Relaxed point defects in Cu2PbO2 (C2/c)

Each is one defect in a periodic cell, named by the atoms that it adds and removes. Nearby atoms may have rearranged, and its site needn't be the most stable one. Unless it was free, the lattice is the bulk crystal's, which may come from another functional.

One interstitial H atom (Cu24HO24Pb12, charge +1), loosely relaxed in r2SCAN:
61
Lattice="-8.1126 4.1718 4.4678 -4.0838 8.3436 -4.413 -4.0838 -8.3436 -4.413" pbc="T T T"
Pb -9.203 1.109 -7.707
O -7.65 -0.553 -7.504
Cu -8.193 -2.071 -6.576
Cu -6.156 0.03 -6.59
Pb -7.203 3.11 -5.358
O -5.689 -3.578 -5.337
O -9.642 0.567 -5.336
O -5.616 4.753 -5.306
Cu -4.193 -4.152 -4.46
Cu -6.184 -2.073 -4.388
Cu -8.163 -0.001 -4.387
Cu -10.165 2.046 -4.353
Cu -4.119 4.162 -4.385
Cu -6.149 6.287 -4.393
Cu -12.155 4.062 -4.346
O -6.671 7.811 -3.486
O -6.688 -0.569 -3.437
O -10.679 3.541 -3.393
Pb -13.28 1.063 -3.281
Pb -5.105 1.065 -3.277
Pb -9.198 -3.124 -3.247
Pb -9.219 5.255 -3.23
O -7.613 -4.749 -3.091
O -11.693 -0.562 -3.147
O -3.523 -0.559 -3.081
O -7.619 3.572 -3.112
O -11.709 7.751 -3.048
Cu -10.139 0.074 -2.382
Cu -6.111 -4.159 -2.192
Cu -4.064 -2.075 -2.169
Cu -8.19 2.071 -2.158
Cu -6.146 4.179 -2.169
Cu -10.194 8.318 -2.157
Cu -8.153 10.426 -2.167
Cu -12.256 6.238 -2.133
O -4.623 -3.587 -1.267
O -8.7 8.909 -1.258
O -8.767 0.567 -1.225
O -12.756 4.716 -1.206
O -4.667 4.761 -1.24
Pb -7.158 -1.073 -1.067
Pb -3.119 3.098 -1.078
Pb -7.134 7.262 -1.105
Pb -11.192 3.07 -1.003
O -5.601 0.573 -0.888
O -9.632 4.738 -0.87
O -9.575 -3.745 -0.836
H -10.092 -0.159 -0.267
Cu -4.1 0.017 0.029
Cu -6.129 2.073 0.057
Cu -8.149 4.16 0.061
Cu -10.184 6.24 0.068
Cu -10.056 -2.28 0.176
O -10.565 -0.477 0.559
O -6.676 3.567 0.997
O -10.741 7.746 0.986
Pb -8.966 1.22 1.373
Cu -8.121 6.274 2.213
Cu -10.132 4.21 2.283
O -8.631 4.79 3.193
Pb -7.13 3.095 3.442

One interstitial H atom (Cu24HO24Pb12, charge -1), loosely relaxed in r2SCAN:
61
Lattice="-8.1126 4.1718 4.4678 -4.0838 8.3436 -4.413 -4.0838 -8.3436 -4.413" pbc="T T T"
Pb -9.18 1.102 -7.721
O -7.627 -0.562 -7.548
Cu -8.14 -2.084 -6.624
Cu -6.159 0.015 -6.6
Pb -7.234 3.144 -5.511
O -5.557 -3.7 -5.398
O -9.603 0.625 -5.325
O -5.587 4.748 -5.345
Cu -6.07 -2.254 -4.368
Cu -8.095 0.036 -4.351
Cu -10.187 2.127 -4.404
Cu -12.214 4.178 -4.383
Cu -4.097 4.174 -4.424
Cu -6.116 6.258 -4.408
H -7.296 1.479 -3.746
O -6.649 7.772 -3.477
O -6.634 -0.797 -3.429
O -10.729 3.619 -3.449
Pb -9.103 -3.101 -3.316
Pb -13.219 1.071 -3.272
Pb -5.163 1.087 -3.29
Pb -9.225 5.338 -3.266
O -7.601 -4.805 -3.132
O -11.63 -0.554 -3.089
O -3.472 -0.607 -3.145
O -7.639 3.805 -3.097
O -11.683 7.778 -3.03
Cu -8.07 2.12 -2.294
Cu -6.148 -4.158 -2.19
Cu -12.162 -2.077 -2.179
Cu -4.087 -2.05 -2.187
Cu -10.127 0.021 -2.176
Cu -6.097 4.245 -2.21
Cu -8.135 10.383 -2.189
Cu -12.243 6.269 -2.111
Cu -10.158 8.324 -2.144
O -8.646 0.627 -1.268
O -4.572 4.733 -1.288
O -4.719 -3.492 -1.229
Pb -3.07 3.022 -1.151
O -12.777 4.74 -1.213
O -8.648 8.878 -1.239
Pb -7.142 -1.085 -1.081
Pb -7.016 7.274 -1.059
Pb -11.191 3.098 -1.034
O -9.614 -3.597 -0.903
O -5.585 0.558 -0.876
O -9.637 4.749 -0.878
Cu -10.142 -2.07 0.006
Cu -12.18 -0.054 0.011
Cu -4.07 -0.005 0.022
Cu -6.111 2.085 0.033
Cu -8.119 4.191 0.009
Cu -10.173 6.257 0.049
O -10.666 -0.554 0.926
O -6.624 3.622 0.933
O -10.707 7.778 0.957
Pb -9.128 1.085 1.134
Cu -10.116 4.18 2.246
O -8.621 4.757 3.161
Pb -7.081 3.105 3.336

One interstitial H atom (Cu24HO24Pb12, atomic moments summing to 0.8 μB), relaxed in r2SCAN:
61
Lattice="-8.1126 4.1718 4.4678 -4.0838 8.3436 -4.413 -4.0838 -8.3436 -4.413" pbc="T T T"
Pb -9.192 1.083 -7.708
O -7.616 -0.549 -7.536
Cu -8.118 -2.063 -6.602
Pb -7.156 3.17 -5.502
O -5.529 -3.713 -5.374
O -9.602 0.554 -5.319
O -5.557 4.787 -5.338
Cu -6.036 -2.233 -4.392
Cu -8.056 -0.013 -4.41
Cu -10.183 2.08 -4.427
Cu -12.201 4.153 -4.393
Cu -6.123 6.286 -4.411
H -7.694 1.384 -3.601
O -6.588 -0.746 -3.486
O -10.714 3.57 -3.468
O -6.672 7.782 -3.473
Pb -9.14 -3.11 -3.295
Pb -5.132 1.041 -3.319
Pb -13.23 1.053 -3.269
Pb -9.229 5.301 -3.303
O -7.602 -4.769 -3.121
O -11.646 -0.573 -3.095
O -3.497 -0.561 -3.137
O -7.605 3.777 -3.081
Cu -6.124 -4.159 -2.198
Cu -12.171 -2.088 -2.167
Cu -4.074 -2.053 -2.212
Cu -8.069 2.166 -2.206
Cu -14.234 4.209 -2.167
Cu -6.076 4.272 -2.202
Cu -12.206 6.292 -2.165
Cu -10.155 8.366 -2.169
Cu -8.121 10.409 -2.182
Cu -10.193 0.038 -2.135
O -4.651 -3.539 -1.275
O -8.692 0.654 -1.253
O -12.736 4.766 -1.256
O -4.561 4.762 -1.274
O -8.652 8.902 -1.245
Pb -7.164 -1.042 -1.069
Pb -11.2 3.096 -1.061
Pb -3.069 3.053 -1.126
Pb -7.084 7.266 -1.077
O -9.602 -3.599 -0.9
O -5.577 0.578 -0.909
O -9.619 4.732 -0.905
Cu -10.128 -2.082 0.024
Cu -12.147 -0.071 0.031
Cu -4.082 0.011 0.02
Cu -6.101 2.092 0.018
Cu -8.122 4.154 0.005
Cu -10.152 6.236 0.034
Cu -12.187 8.352 0.041
O -6.635 3.601 0.946
O -10.655 -0.58 0.976
O -10.708 7.742 0.96
Pb -9.148 1.106 1.153
O -7.581 -0.53 1.339
Cu -10.122 4.19 2.253
O -8.632 4.753 3.181
Pb -7.083 3.103 3.357
